Crystal record: Sr4S2BrCl3 (Cm)

This crystal was built from Sr2TeBr2 (P-3m1; itself a constructed crystal) by replacing 75% of the Br by Cl in an ordered pattern, then replacing Te by S.

How was it computed?
We optimised the atoms and lattice with plane-wave r2SCAN in our DFT code, keeping the symmetry. We then ran the hybrid HSE06 (our DFT code) on the result.

Computing times, on virtual CPUs of a shared AMD EPYC server
Method | k-points | One run
r2SCAN (our DFT code) | 6×4×6 | 3.2 min on 1 CPU
HSE06 (our DFT code) | 3×2×3 | 79 s on 1 CPU
DD-r2SCANH (our DFT code) | 3×2×3 | 2.7 min on 1 CPU
One run is the wall time to compute the 10-atom cell from scratch, at fixed geometry with those k-points, plus any analysis of its bands, orbitals and charges, which differs between methods. One run of DD-r2SCANH (our DFT code) leaves out the run for its permittivity.

The cell's proportions changed by 26% as it relaxed. The formation energy's elemental references include the Br2 molecule and the S8 molecule.

What does the calculation predict?
Property | Method and value
Band gap (eV) | r2SCAN gives 4.23, HSE06 gives 4.85
Formation energy (eV/atom) | r2SCAN gives −2.617
Volume per atom (Å³) | r2SCAN gives 30.99
Mean static permittivity | r2SCAN gives 6.7

In r2SCAN the gap is nearly direct; the valence edge is mainly S p; the conduction edge is mainly Sr d. The hybrid DD-r2SCANH in our DFT code disagrees on the band gap, giving 6.27 eV. GLLB-SC in the program GPAW has no result, as it didn't converge within the allowed steps.

What is known of its stability?
At 0 K, r2SCAN finds no imaginary vibration at the zone centre.

Where are the atoms?
data_Sr4S2BrCl3
_symmetry_space_group_name_H-M 'Cm'
_symmetry_Int_Tables_number 8
_cell_length_a 20.084
_cell_length_b 4.387
_cell_length_c 7.598
_cell_angle_alpha 90
_cell_angle_beta 112.2
_cell_angle_gamma 90
loop_
_atom_site_label
_atom_site_fract_x
_atom_site_fract_y
_atom_site_fract_z
Cl1 0.3317 0 0.6625
Cl2 0.8321 0 0.1682
Cl3 0.667 0 0.3323
Br1 0.1789 0 0.8467
Sr1 0.0913 0 0.4215
Sr2 0.5896 0 0.9257
Sr3 0.9069 0 0.5733
Sr4 0.4048 0 0.0719
S1 0.9982 0 0.9985
S2 0.4996 0 0.4993